Relaxed structures: ZnSe/Zn0.875Mg0.125Se on GaAs(001)

Each layer is strained to the substrate's lattice, and an alloy is one quasirandom cell.

A superlattice of the two layers (Mg3Se48Zn45), relaxed in r2SCAN:
96
Lattice="7.9917 0 0 0 7.9917 0 0 0 34.0971" pbc="T T T"
Zn 3.999 4.001 0.684
Zn 7.989 4.001 0.697
Zn 3.999 7.989 0.694
Zn 7.99 7.99 0.719
Se 2.006 0 2.113
Se 2.002 3.998 2.101
Se 5.991 3.998 2.106
Se 5.988 7.991 2.118
Zn 2.001 2.001 3.518
Zn 5.992 2.001 3.522
Zn 2.001 5.992 3.52
Zn 5.992 5.992 3.524
Se 0.001 1.999 4.929
Se 3.995 2 4.934
Se 0.001 5.993 4.931
Se 3.995 5.993 4.935
Zn 0 0.001 6.342
Zn 3.996 0.001 6.344
Zn 0 3.996 6.343
Zn 3.996 3.996 6.344
Se 1.998 0 7.757
Se 5.994 0 7.756
Se 1.999 3.996 7.755
Se 5.993 3.996 7.754
Zn 2 2 9.167
Zn 5.991 2 9.167
Zn 2 5.992 9.167
Zn 5.991 5.992 9.167
Se 0 2.005 10.572
Se 3.996 2.001 10.583
Se 0 5.987 10.573
Se 3.996 5.991 10.584
Zn 0.001 0.001 11.968
Zn 3.996 0 11.991
Zn 0 3.996 11.994
Zn 3.995 3.996 12.002
Se 1.985 0 13.386
Se 6.008 0 13.385
Se 1.994 3.997 13.414
Se 5.997 3.996 13.413
Zn 1.982 1.984 14.81
Zn 6.009 1.984 14.808
Zn 1.981 6.008 14.813
Zn 6.01 6.009 14.811
Se 3.996 1.948 16.194
Se 3.997 6.051 16.192
Se 7.991 1.997 16.253
Se 7.99 5.99 16.253
Zn 3.992 0.007 17.662
Zn 0.004 3.991 17.681
Mg 4.002 4.002 17.669
Zn 7.99 7.99 17.67
Se 1.951 4.003 19.142
Se 1.996 7.983 19.085
Se 5.991 7.987 19.094
Se 6.048 3.999 19.152
Zn 1.983 1.982 20.509
Zn 6.008 1.981 20.53
Zn 1.983 6.008 20.539
Zn 6.008 6.009 20.544
Se 0.013 1.989 21.937
Se 3.982 1.995 21.916
Se 3.992 5.994 21.947
Se 0.004 6.001 21.968
Zn 3.978 0.015 23.349
Zn 0.016 0.015 23.358
Zn 0.017 3.978 23.358
Zn 3.977 3.978 23.351
Se 5.997 0.046 24.729
Se 5.993 3.937 24.743
Se 1.992 0 24.789
Se 1.997 3.998 24.804
Zn 1.987 1.987 26.216
Zn 6.01 1.98 26.205
Zn 1.98 6.008 26.225
Mg 6.002 5.997 26.213
Se 4 1.953 27.607
Se 0.001 1.999 27.66
Se 0.048 5.989 27.719
Se 3.943 6.046 27.665
Zn 0.015 0.015 29.107
Zn 3.98 0.022 29.102
Zn 0.021 3.977 29.12
Mg 3.989 3.986 29.116
Se 1.997 0.015 30.543
Se 5.994 0.006 30.514
Se 1.95 3.985 30.603
Se 6.053 3.993 30.577
Zn 1.983 1.982 31.993
Zn 6.011 1.981 31.968
Zn 1.982 6.012 31.969
Zn 6.011 6.013 31.957
Se 4.004 1.994 33.375
Se 7.986 1.986 33.405
Se 4 6 33.362
Se 7.989 6.009 33.392
